Relaxed point defects in HoBiBa2O6 (R-3)

Each is one defect in a periodic cell, named by the atoms that it adds and removes. Nearby atoms may have rearranged, and its site needn't be the most stable one. Unless it was free, the lattice is the bulk crystal's, which may come from another functional.

Ho in place of one Bi atom (Ba12Bi5Ho7O36, charge -2), loosely relaxed in r2SCAN:
60
Lattice="0 3.5065 9.8595 0 10.5194 0 -9.1101 5.2597 0" pbc="T T T"
Ho -9.107 5.271 0.004
Ba -0.007 7.014 1.121
Ba -6.078 7.008 1.226
O -1.443 9.398 1.236
Ba -3.039 12.272 1.225
O -0.278 1.82 1.265
O -4.49 4.119 1.253
O -1.362 4.584 1.263
O -3.332 7.039 1.28
O -7.477 9.379 1.277
O -4.373 9.855 1.285
O -6.348 12.313 1.253
O -7.439 15.128 1.296
Bi -0.001 3.505 2.463
Bi -3.025 8.766 2.461
Bi -6.085 14.022 2.465
O -5.779 5.229 3.648
O -1.671 7.662 3.631
O -4.737 12.934 3.641
O -1.633 2.891 3.651
Ba -3.032 5.262 3.7
O -7.749 7.686 3.664
O -4.621 8.152 3.673
O -8.833 10.452 3.659
Ba -6.073 10.519 3.701
O -2.763 10.475 3.674
O -7.667 13.391 3.692
Ba -9.105 15.776 3.806
Ho -6.062 7.014 4.936
Ho -0.004 6.998 4.923
Ho -3.046 12.284 4.931
O -0.301 8.721 6.129
O -1.415 11.669 6.136
O -7.415 16.416 6.122
Ba -0.008 3.426 6.2
O -1.434 5.836 6.153
O -4.351 6.37 6.179
O -6.353 8.821 6.183
Ba -2.969 8.798 6.196
O -4.48 11.137 6.174
O -7.424 11.599 6.198
Ba -6.14 14.069 6.19
O -3.354 14.092 6.166
Bi -3.037 5.259 7.387
Bi -6.074 10.518 7.4
Ho 0 10.519 7.395
O -1.687 4.178 8.589
Ba -6.142 6.976 8.591
O -2.759 6.954 8.604
O -4.76 9.407 8.608
O -7.676 9.941 8.635
O -5.755 12.203 8.621
Ba -2.969 12.227 8.597
Ba -9.103 12.348 8.588
O -7.696 14.624 8.649
O -4.63 15.159 8.613
O -1.696 9.879 8.664
O -8.808 17.578 8.654
Ho -3.049 8.762 9.849
Ho -6.065 14.012 9.855

Ho in place of one Bi atom (Ba12Bi5Ho7O36, charge -1, atomic moments summing to 1 μB), loosely relaxed in r2SCAN:
60
Lattice="0 3.5065 9.8595 0 10.5194 0 -9.1101 5.2597 0" pbc="T T T"
Ho -0.001 0.021 0.008
Ho -3.053 5.246 0.011
Ho -6.062 10.505 0.011
O -4.493 4.128 1.248
Ba -6.079 7.01 1.232
Ba -0.004 7.013 1.167
O -1.457 9.4 1.224
Ba -3.042 12.277 1.235
O -0.272 1.817 1.264
O -1.362 4.579 1.261
O -3.321 7.047 1.271
O -7.489 9.388 1.269
O -4.389 9.85 1.288
O -6.344 12.319 1.254
O -7.449 15.11 1.296
Bi 0 3.505 2.463
Bi -3.028 8.765 2.461
Bi -6.082 14.025 2.465
O -1.662 7.679 3.631
O -4.721 12.94 3.638
O -1.621 2.882 3.659
O -5.79 5.223 3.656
Ba -3.032 5.26 3.694
O -7.75 7.69 3.667
O -4.617 8.142 3.679
O -8.839 10.453 3.663
Ba -6.068 10.513 3.692
O -2.767 10.471 3.673
O -7.653 13.387 3.703
Ba -9.106 15.774 3.763
Ho -6.057 7.024 4.915
Ho 0 6.99 4.919
Ho -3.049 12.284 4.916
O -1.454 5.86 6.148
O -0.304 8.73 6.136
O -7.438 16.418 6.118
Ba -0.01 3.469 6.186
O -4.384 6.354 6.19
O -6.343 8.817 6.185
Ba -2.991 8.784 6.17
O -4.478 11.148 6.17
O -7.432 11.589 6.203
O -1.413 11.665 6.154
Ba -6.115 14.04 6.18
O -3.341 14.085 6.166
Bi -3.043 5.256 7.387
Bi -6.067 10.52 7.399
Ho 0 10.517 7.392
O -1.679 4.187 8.584
Ba -6.12 6.994 8.615
O -2.767 6.959 8.601
O -4.726 9.422 8.595
O -7.657 9.917 8.639
O -5.77 12.211 8.62
Ba -9.101 12.307 8.602
Ba -2.997 12.255 8.605
O -7.698 14.629 8.632
O -4.633 15.148 8.615
O -8.807 17.566 8.648
O -1.672 9.878 8.669

Bi in place of one O atom (Ba12Bi7Ho6O35, charge +1, atomic moments summing to 1.9 μB), loosely relaxed in r2SCAN:
60
Lattice="0 3.5065 9.8595 0 10.5194 0 -9.1101 5.2597 0" pbc="T T T"
O -6.181 12.491 0.933
Ba -3.492 12.499 0.951
O -4.315 9.866 1.144
O -4.47 4.419 1.237
O -1.297 4.799 1.15
Ba -6.023 7.023 1.229
O -3.296 7.106 1.198
O -1.452 9.384 1.179
Ba -9.025 12.327 1.243
O -7.189 9.637 1.497
O -7.773 15.469 1.529
Bi -8.982 8.869 2.283
Bi -3.06 8.748 2.405
Bi -6.076 14.086 2.426
Bi -1.018 11.424 2.462
O -1.785 2.757 3.451
O -2.809 10.573 3.485
Ba -3.015 5.202 3.597
O -4.642 8.193 3.642
O -7.616 12.972 3.594
O -1.684 7.779 3.687
Ba -6.06 10.622 3.719
O -4.668 12.969 3.659
O -7.821 7.478 3.784
O -9 10.326 3.752
O -5.746 5.164 3.914
Ba -8.361 15.328 4.334
Ho -0.026 6.891 4.904
Ho -5.991 7.069 4.929
Ho -3.036 12.277 4.942
Ba -9.08 8.673 5.962
O -1.196 11.465 6.017
O -4.271 6.384 6.142
Ba -2.979 8.808 6.146
O -1.353 5.864 6.246
O -6.327 8.811 6.211
O -4.479 11.194 6.165
O -7.449 11.539 6.185
Ba -5.871 13.915 6.199
O -3.091 14.036 6.201
O -0.162 8.661 6.33
O -7.301 16.36 6.432
Bi -2.987 5.282 7.358
Bi -6.081 10.526 7.387
Bi -9.078 15.743 7.446
O -4.641 15.091 8.438
Ba -0.026 7.008 8.484
Ba -5.977 7.059 8.501
O -1.689 10.013 8.478
O -2.864 7.025 8.564
O -4.7 9.516 8.556
O -5.861 12.255 8.559
Ba -3.083 12.336 8.649
O -8.806 17.476 8.584
O -7.65 9.944 8.699
O -1.7 4.359 8.755
O -7.898 14.647 8.754
Ho -9.077 8.68 9.659
Ho -2.986 8.86 9.797
Ho -6.081 14.042 9.804

Bi in place of one O atom (Ba12Bi7Ho6O35, charge +3), loosely relaxed in r2SCAN:
60
Lattice="0 3.5065 9.8595 0 10.5194 0 -9.1101 5.2597 0" pbc="T T T"
O -7.496 8.953 0.939
O -2.945 7.38 0.963
Ba -5.364 7.052 1.135
O -4.575 4.309 1.221
Ba -3.285 12.215 1.223
O -6.33 12.369 1.179
Ba -0.028 7.127 1.27
Bi -8.285 7.01 1.37
O -4.5 9.808 1.372
O -1.411 9.816 1.366
O -7.534 15.302 1.388
O -1.687 5.121 1.645
Bi -2.955 8.866 2.471
Bi -6.087 14.051 2.473
Bi -0.437 3.839 2.611
O -7.64 7.345 3.332
O -4.657 12.939 3.55
O -1.56 7.787 3.591
O -4.504 7.964 3.649
Ba -5.979 10.515 3.733
O -7.644 13.299 3.659
O -5.825 5.094 3.837
O -8.626 10.463 3.759
O -2.831 10.492 3.759
Ba -3.205 5.358 3.895
Ba -0.053 10.313 3.923
O -1.673 3.104 4.075
Ho -6.105 6.981 4.912
Ho -0.011 6.973 4.912
Ho -3.103 12.292 4.976
Ba -0.032 3.501 6.139
O -1.553 5.958 6.141
Ba -3.075 8.774 6.135
O -0.22 8.765 6.12
O -4.595 11.153 6.113
O -7.611 16.487 6.135
O -6.401 8.799 6.174
Ba -6.109 13.985 6.161
O -4.491 6.359 6.331
O -7.561 11.53 6.313
O -1.434 11.537 6.287
O -3.415 14.06 6.269
Bi -3.073 5.242 7.426
Bi -6.1 10.491 7.408
Bi -9.104 15.687 7.357
Ba -0.017 7.061 8.365
O -1.571 4.168 8.459
O -4.627 9.457 8.522
O -1.499 9.645 8.548
Ba -3.074 12.244 8.471
O -7.672 14.627 8.472
Ba -6.013 6.959 8.611
O -5.707 12.204 8.555
O -4.566 15.077 8.734
O -8.803 17.243 8.689
O -2.731 6.834 8.786
O -7.623 9.889 8.841
Ho -0.096 13.728 9.596
Ho -2.98 8.729 9.793
Ho -6.119 13.948 9.827

Bi in place of one O atom (Ba12Bi7Ho6O35, charge +5), loosely relaxed in r2SCAN:
60
Lattice="0 3.5065 9.8595 0 10.5194 0 -9.1101 5.2597 0" pbc="T T T"
O -7.751 9.023 1.049
O -4.597 4.316 1.193
Bi -8.384 6.859 1.174
O -2.955 7.156 1.166
Ba -3.232 12.251 1.211
O -6.342 12.393 1.212
Ba -5.424 7.042 1.251
Ba -0.055 7.053 1.257
O -1.477 9.721 1.3
O -1.436 4.526 1.379
O -4.503 9.75 1.365
O -7.648 15.381 1.38
Bi -2.967 8.832 2.507
Bi -6.073 14.081 2.485
Bi -0.062 3.828 2.692
O -7.77 7.499 3.231
O -1.524 7.77 3.578
O -4.587 13.053 3.569
O -5.846 5.268 3.662
O -4.514 8.001 3.715
O -7.593 13.379 3.722
O -1.448 2.87 3.818
Ba -3.157 5.302 3.801
O -2.852 10.487 3.768
O -8.505 10.595 3.762
Ba -5.848 10.622 3.781
Ba -0.079 10.353 3.922
Ho -6.108 7.009 4.941
Ho -0.004 7.049 4.962
Ho -3.038 12.298 4.983
O -1.55 5.959 6.095
O -0.328 8.802 6.13
O -7.641 16.471 6.064
Ba -0.06 3.545 6.182
Ba -3.107 8.757 6.169
O -4.587 11.268 6.179
Ba -6.063 14.035 6.166
O -3.291 14.103 6.151
O -4.539 6.288 6.258
O -6.42 8.819 6.259
O -7.578 11.537 6.372
O -1.426 11.626 6.362
Bi -3.081 5.247 7.377
Bi -9.098 15.697 7.358
Bi -6.108 10.534 7.451
Ba -0.103 7.122 8.394
O -7.661 14.586 8.436
O -1.597 4.199 8.461
Ba -3.171 12.224 8.528
Ba -5.956 6.97 8.618
O -4.637 9.512 8.566
O -1.496 9.729 8.621
O -2.863 6.893 8.66
O -5.83 12.155 8.723
O -4.566 15.004 8.679
O -8.639 17.179 8.715
O -7.727 9.934 8.985
Ho -0.222 13.586 9.521
Ho -2.977 8.728 9.81
Ho -6.115 14.004 9.836

Bi in place of one O atom (Ba12Bi7Ho6O35, charge -1), loosely relaxed in r2SCAN:
60
Lattice="0 3.5065 9.8595 0 10.5194 0 -9.1101 5.2597 0" pbc="T T T"
O -4.673 4.431 1.005
O -1.505 9.373 0.99
O -7.566 9.368 1.061
Ba -3.731 12.546 1.068
O -3.302 7.134 1.168
O -6.33 12.158 1.199
Ba -6.029 7.055 1.275
O -4.453 9.835 1.332
Ba -9.107 12.198 1.28
O -1.519 4.729 1.411
O -8.19 5.429 1.593
Bi -0.991 11.664 1.731
Bi -2.995 8.788 2.424
Bi -6.291 14.141 2.437
Bi -9.088 8.873 2.533
O -1.514 7.76 3.522
O -4.619 13.109 3.486
Ba -3.138 5.292 3.639
O -8.669 10.579 3.603
Ba -5.987 10.582 3.633
O -4.503 8.013 3.675
O -5.852 5.231 3.832
O -7.593 7.84 3.769
O -2.863 10.362 3.813
O -7.546 13.27 4.015
O -1.583 3.224 4.05
Ba -8.859 15.598 4.186
Ho -2.998 12.348 4.836
Ho -6.006 7.044 4.92
Ho -0.012 6.957 4.955
O -1.555 5.902 6.043
Ba -9.007 8.791 5.971
O -4.616 11.319 5.998
Ba -3.051 8.784 6.077
Ba -6.029 13.956 6.126
O -6.209 8.81 6.198
O -3.426 13.997 6.227
O -4.397 6.342 6.28
O -0.35 8.733 6.263
O -1.338 11.585 6.32
O -7.488 16.475 6.262
O -7.628 11.438 6.39
Bi -3.001 5.194 7.341
Bi -6.004 10.519 7.35
Bi -9.046 15.699 7.452
O -1.459 4.025 8.206
O -4.429 9.539 8.323
Ba -5.876 7.065 8.439
O -7.657 14.465 8.38
O -2.746 6.873 8.649
Ba -0.004 6.964 8.598
O -5.739 12.135 8.618
Ba -3.066 12.23 8.557
O -4.558 15.065 8.609
O -7.396 9.698 8.718
O -1.439 9.886 8.739
O -8.479 17.167 8.833
Ho -9.002 19.064 9.427
Ho -2.999 8.816 9.83
Ho -6.116 13.945 9.796

Bi in place of one O atom (Ba12Bi7Ho6O35, charge -3), loosely relaxed in r2SCAN:
60
Lattice="0 3.5065 9.8595 0 10.5194 0 -9.1101 5.2597 0" pbc="T T T"
Ho -3.008 5.379 0.007
O -4.77 4.504 0.95
O -7.646 9.267 1.008
O -1.414 9.354 1.032
Ba -3.862 12.625 0.956
O -3.314 7.188 1.217
Ba -0.021 6.899 1.315
Ba -6.031 7.071 1.305
O -4.407 9.9 1.307
O -6.408 12.044 1.394
Bi -1.078 1.176 1.525
O -1.577 4.741 1.491
O -8.236 5.549 1.682
Bi -2.985 8.82 2.438
Bi -6.329 14.142 2.44
Bi -0.014 3.581 2.528
O -4.62 13.129 3.435
O -1.52 7.75 3.534
Ba -5.984 10.549 3.638
O -8.656 10.591 3.554
O -5.828 5.278 3.733
Ba -3.113 5.283 3.748
O -7.571 7.89 3.737
O -4.535 8.086 3.675
O -2.781 10.334 3.862
O -1.553 3.171 4.077
O -7.561 13.411 4.066
Ba -9.007 15.656 4.167
Ho -3.031 12.347 4.834
Ho -5.997 7.025 4.911
Ho -0.005 6.972 4.947
O -1.482 5.828 5.947
O -4.65 11.266 5.922
Ba -8.99 8.821 5.971
Ba -3.045 8.725 6.117
O -4.35 6.323 6.175
O -6.194 8.801 6.217
O -3.486 13.897 6.212
Ba -6.027 14.009 6.201
O -7.506 16.448 6.224
O -0.391 8.733 6.276
O -1.349 11.52 6.307
O -7.615 11.427 6.367
Bi -5.989 10.549 7.349
Bi -2.935 5.119 7.425
Bi -9.042 15.687 7.476
O -1.151 3.584 8.14
Ba -5.737 7.13 8.336
O -4.372 9.655 8.305
O -7.785 14.318 8.388
Ba -0.072 6.882 8.555
O -2.747 7.159 8.648
O -5.717 12.196 8.57
Ba -3.02 12.273 8.556
O -4.92 15.198 8.604
O -7.309 9.707 8.766
O -1.432 10.034 8.828
O -8.242 17.005 8.907
Ho -8.8 18.904 9.489
Ho -6.179 13.954 9.809

Bi in place of one O atom (Ba12Bi7Ho6O35, charge +2, atomic moments summing to 0.9 μB), loosely relaxed in r2SCAN:
60
Lattice="0 3.5065 9.8595 0 10.5194 0 -9.1101 5.2597 0" pbc="T T T"
Ba -3.47 12.485 0.897
O -6.151 12.488 1.046
O -1.302 4.764 1.118
O -4.3 9.832 1.113
Ba -5.994 7.011 1.226
O -3.257 7.077 1.243
O -1.424 9.405 1.21
Ba -9.045 12.334 1.241
O -4.521 4.382 1.267
O -7.55 15.159 1.396
O -7.16 9.613 1.494
Bi -8.961 8.897 2.273
Bi -3.046 8.757 2.41
Bi -6.042 14.051 2.435
Bi -1.067 11.51 2.534
O -2.869 10.636 3.44
O -1.792 2.788 3.507
Ba -3.005 5.229 3.612
O -4.629 8.183 3.649
O -7.538 13.03 3.559
O -1.648 7.843 3.71
O -8.974 10.376 3.717
Ba -6.037 10.608 3.721
O -4.679 13.027 3.668
O -5.821 5.143 3.783
O -7.84 7.442 3.761
Ba -8.403 15.315 4.32
Ho -0.002 6.901 4.909
Ho -6.01 7.056 4.924
Ho -3.058 12.275 4.988
Ba -9.094 8.671 5.971
O -1.228 11.421 5.985
O -4.284 6.294 6.069
O -1.362 5.883 6.212
O -6.32 8.782 6.23
Ba -2.99 8.778 6.153
O -4.494 11.17 6.169
O -7.443 11.514 6.163
Ba -5.891 13.938 6.232
O -0.11 8.659 6.349
O -3.08 14.008 6.256
O -7.322 16.366 6.411
Bi -2.985 5.284 7.35
Bi -6.094 10.522 7.4
Bi -9.095 15.756 7.443
Ba -0.029 7.025 8.494
Ba -6.034 7.065 8.527
O -2.912 7.051 8.52
O -1.698 9.988 8.48
O -5.881 12.288 8.529
O -4.644 15.12 8.456
O -8.91 17.55 8.51
O -4.731 9.538 8.607
O -7.657 9.963 8.736
Ba -3.068 12.334 8.653
O -1.672 4.412 8.772
O -7.88 14.741 8.791
Ho -9.076 19.204 9.712
Ho -3.001 8.854 9.802
Ho -6.073 14.041 9.806

Bi in place of one O atom (Ba12Bi7Ho6O35, charge +4, atomic moments summing to 0.9 μB), loosely relaxed in r2SCAN:
60
Lattice="0 3.5065 9.8595 0 10.5194 0 -9.1101 5.2597 0" pbc="T T T"
O -7.648 8.987 0.959
O -2.956 7.215 1.114
O -4.596 4.306 1.19
Bi -8.35 6.924 1.217
Ba -5.41 7.034 1.229
Ba -3.245 12.248 1.216
O -6.351 12.378 1.208
Ba -0.063 7.062 1.259
O -1.463 9.73 1.311
O -1.517 4.734 1.436
O -4.502 9.766 1.369
O -7.605 15.355 1.385
Bi -2.965 8.84 2.498
Bi -6.085 14.073 2.479
Bi -0.158 3.823 2.69
O -7.654 7.397 3.224
O -1.536 7.77 3.579
O -4.61 13.008 3.554
O -5.791 5.199 3.725
O -4.502 7.99 3.703
O -7.607 13.376 3.724
Ba -3.148 5.304 3.815
O -2.845 10.486 3.764
O -8.538 10.587 3.768
Ba -5.891 10.587 3.766
Ba -0.076 10.351 3.914
O -1.531 2.948 3.968
Ho -6.107 6.993 4.918
Ho -0.009 7.035 4.955
Ho -3.067 12.291 4.989
O -1.557 5.951 6.106
O -0.322 8.8 6.128
O -7.641 16.472 6.065
Ba -0.062 3.533 6.189
O -6.427 8.813 6.222
Ba -3.112 8.757 6.161
O -4.604 11.219 6.15
Ba -6.075 14.022 6.164
O -3.342 14.077 6.205
O -4.53 6.302 6.283
O -7.583 11.553 6.37
O -1.44 11.603 6.353
Bi -3.083 5.242 7.395
Bi -6.117 10.521 7.439
Bi -9.103 15.701 7.354
Ba -0.09 7.119 8.391
O -7.659 14.605 8.435
O -1.586 4.192 8.47
O -4.645 9.497 8.545
Ba -3.138 12.23 8.521
Ba -5.969 6.965 8.617
O -1.499 9.721 8.601
O -2.831 6.887 8.681
O -5.765 12.183 8.651
O -4.562 15.034 8.711
O -8.678 17.211 8.696
O -7.686 9.927 8.94
Ho -0.172 13.635 9.559
Ho -2.986 8.735 9.798
Ho -6.122 13.976 9.834

Bi in place of one Ba atom (Ba11Bi7Ho6O36, charge +1), loosely relaxed in r2SCAN:
60
Lattice="0 3.5065 9.8595 0 10.5194 0 -9.1101 5.2597 0" pbc="T T T"
Ho -3.04 5.265 0.019
Ho -6.08 10.516 0.042
Ho -9.109 15.783 0.046
O -0.251 1.883 1.127
O -1.515 9.374 1.117
O -7.378 15.042 1.142
O -4.473 4.117 1.241
Ba -6.094 6.991 1.226
O -3.323 7.068 1.249
Ba -3.014 12.273 1.223
O -1.339 4.615 1.256
Ba -0.026 7.039 1.281
O -7.494 9.404 1.317
O -4.419 9.866 1.348
O -6.379 12.289 1.339
Bi -0.019 3.48 2.471
Bi -3.001 8.768 2.469
Bi -6.098 14.056 2.472
O -1.68 2.892 3.604
O -5.763 5.268 3.605
O -1.636 7.629 3.582
Ba -3.034 5.267 3.675
O -7.879 7.558 3.714
O -4.594 8.149 3.727
O -2.573 10.419 3.739
O -8.837 10.45 3.704
Ba -6.068 10.502 3.694
O -4.77 12.954 3.707
O -7.755 13.623 3.747
Bi -0.003 10.482 4.272
Ho -6.067 7.012 4.896
Ho -0.008 6.997 4.911
Ho -3.043 12.283 4.895
O -0.336 8.974 5.971
O -1.186 11.565 5.967
O -7.618 16.266 5.957
Ba -0.011 3.579 6.182
O -1.483 6.011 6.187
O -4.489 6.246 6.229
Ba -3.11 8.722 6.171
O -6.319 8.798 6.173
O -4.465 11.179 6.18
O -7.449 11.607 6.191
Ba -6.002 13.997 6.174
O -3.204 14.044 6.201
Bi -3.039 5.256 7.405
Bi -6.076 10.521 7.391
Bi 0 10.527 7.435
O -1.629 9.892 8.538
O -7.733 14.69 8.535
O -8.831 17.532 8.501
O -1.627 4.231 8.572
O -2.829 6.972 8.612
O -4.697 9.465 8.586
O -7.665 9.852 8.588
O -5.847 12.228 8.625
Ba -6.023 7.044 8.683
Ba 0 6.951 8.675
Ba -3.079 12.316 8.679
O -4.601 15.081 8.65

Bi in place of one Ba atom (Ba11Bi7Ho6O36, charge +2, atomic moments summing to 0.9 μB), loosely relaxed in r2SCAN:
60
Lattice="0 3.5065 9.8595 0 10.5194 0 -9.1101 5.2597 0" pbc="T T T"
Ho -3.039 5.269 0.007
Ho -9.109 15.784 0.041
Ho -6.076 10.512 0.062
O -0.229 1.885 1.122
O -1.518 9.368 1.104
O -7.373 15.023 1.117
O -4.463 4.122 1.238
O -1.317 4.629 1.229
Ba -6.096 6.977 1.187
O -3.335 7.068 1.238
Ba -3.006 12.278 1.196
Ba -0.022 7.052 1.265
O -7.455 9.379 1.388
O -4.403 9.888 1.384
O -6.377 12.285 1.369
Bi -0.042 3.476 2.458
Bi -2.987 8.749 2.457
Bi -6.088 14.074 2.458
O -1.716 2.891 3.562
O -5.771 5.294 3.575
O -1.631 7.603 3.562
Ba -3.042 5.267 3.67
O -4.572 8.172 3.747
O -8.833 10.407 3.736
O -2.451 10.411 3.743
Ba -6.069 10.518 3.695
O -4.792 12.979 3.733
O -7.787 13.679 3.741
O -7.981 7.456 3.763
Bi -0.005 10.519 4.302
Ho -6.048 7.002 4.905
Ho -0.027 6.991 4.916
Ho -3.044 12.306 4.899
O -1.163 11.577 5.949
O -0.34 8.979 5.968
O -7.604 16.25 5.968
O -6.321 8.806 6.143
Ba -0.023 3.588 6.213
O -1.492 6.024 6.193
O -4.496 6.222 6.222
Ba -3.112 8.706 6.197
O -4.462 11.18 6.163
O -7.44 11.614 6.168
Ba -5.996 14.004 6.204
O -3.177 14.04 6.209
Bi -3.042 5.257 7.415
Bi -6.077 10.524 7.381
Bi -9.102 15.781 7.444
O -1.644 9.9 8.516
O -8.842 17.532 8.499
O -1.629 4.249 8.586
O -2.849 6.977 8.606
O -4.704 9.468 8.577
O -7.67 9.845 8.564
O -5.865 12.228 8.627
O -7.746 14.688 8.576
Ba -0.006 6.939 8.67
Ba -6.02 7.04 8.667
Ba -3.085 12.323 8.676
O -4.606 15.064 8.652

Bi in place of one Ho atom (Ba12Bi7Ho5O36, charge +2), loosely relaxed in r2SCAN:
60
Lattice="0 3.5065 9.8595 0 10.5194 0 -9.1101 5.2597 0" pbc="T T T"
O -0.293 1.713 1.207
O -4.53 4.206 1.241
O -1.388 4.495 1.245
Ba -6.05 7.028 1.238
Ba -0.008 6.978 1.238
O -3.212 7.073 1.245
O -7.552 9.423 1.225
O -1.357 9.417 1.198
O -4.395 9.794 1.242
O -6.296 12.34 1.237
Ba -3.071 12.292 1.241
O -7.502 15.16 1.228
Bi 0.001 3.512 2.467
Bi -3.043 8.765 2.471
Bi -6.069 14.021 2.473
O -7.731 7.708 3.624
O -1.648 7.743 3.649
O -2.79 10.482 3.641
O -1.566 2.808 3.655
O -5.889 5.217 3.656
Ba -3.034 5.255 3.694
O -4.62 8.1 3.682
O -8.892 10.478 3.664
Ba -6.071 10.524 3.709
O -4.684 12.993 3.666
O -7.656 13.355 3.659
Ba -9.101 15.776 3.708
Ho -6.079 7.016 4.926
Ho 0 7.012 4.928
Ho -3.033 12.267 4.928
Ba -0.013 3.506 6.146
Ba -3.04 8.758 6.147
O -1.456 5.928 6.194
O -4.43 6.29 6.189
O -6.323 8.801 6.213
O -0.218 8.807 6.189
O -4.49 11.182 6.174
O -7.463 11.541 6.207
O -1.381 11.573 6.229
Ba -6.076 14.028 6.161
O -3.224 14.064 6.2
O -7.546 16.475 6.2
Bi -3.042 5.263 7.379
Bi -6.068 10.518 7.383
Bi -0.002 10.512 7.389
O -1.608 4.124 8.625
O -2.815 6.942 8.617
Ba -6.044 6.99 8.614
O -4.717 9.488 8.613
O -1.56 9.861 8.63
O -5.899 12.209 8.61
Ba -9.104 12.308 8.616
Ba -3.061 12.256 8.616
O -7.723 14.789 8.61
O -4.58 15.078 8.614
O -8.819 17.575 8.644
O -7.753 9.868 8.658
Bi -0.001 3.506 9.857
Ho -3.039 8.765 9.855
Ho -6.072 14.025 9.857

Bi in place of one Ho atom (Ba12Bi7Ho5O36, charge +1, atomic moments summing to 1 μB), loosely relaxed in r2SCAN:
60
Lattice="0 3.5065 9.8595 0 10.5194 0 -9.1101 5.2597 0" pbc="T T T"
Ho -3.037 5.258 0.001
O -0.296 1.773 1.244
O -4.502 4.175 1.242
Ba -6.058 7.03 1.232
Ba -0.001 6.983 1.236
O -7.541 9.426 1.229
O -1.415 9.385 1.226
O -6.308 12.331 1.239
Ba -3.072 12.282 1.235
O -1.385 4.542 1.265
O -3.262 7.059 1.257
O -4.411 9.802 1.256
O -7.449 15.137 1.267
Bi -0.001 3.516 2.47
Bi -3.047 8.76 2.474
Bi -6.064 14.019 2.473
O -7.729 7.711 3.638
O -1.569 2.843 3.69
O -5.843 5.208 3.678
Ba -3.033 5.256 3.692
O -1.669 7.717 3.666
O -4.629 8.11 3.688
O -8.872 10.481 3.668
Ba -6.072 10.522 3.704
O -2.788 10.479 3.655
O -4.687 12.965 3.653
O -7.657 13.364 3.672
Ba -9.1 15.779 3.707
Ho -6.08 7.012 4.927
Ho -0.001 7.012 4.927
Ho -3.032 12.271 4.927
Ba -0.012 3.504 6.148
O -1.455 5.92 6.182
O -4.425 6.319 6.202
O -6.324 8.804 6.199
Ba -3.039 8.762 6.151
O -0.239 8.802 6.187
O -4.483 11.174 6.167
O -7.443 11.566 6.188
O -1.383 11.572 6.216
Ba -6.078 14.027 6.162
O -3.269 14.075 6.177
O -7.542 16.44 6.165
Bi -3.047 5.264 7.38
Bi -6.064 10.523 7.381
Bi -0.001 10.508 7.385
O -1.662 4.147 8.586
Ba -6.04 7.001 8.618
O -2.803 6.952 8.615
Ba 0 7.04 8.619
O -4.7 9.481 8.598
O -7.696 9.899 8.629
O -1.57 9.857 8.626
O -5.85 12.224 8.597
Ba -3.054 12.253 8.622
O -7.727 14.742 8.59
O -4.609 15.109 8.612
O -8.816 17.512 8.61
Bi -0.001 3.506 9.857
Ho -6.074 14.025 9.853
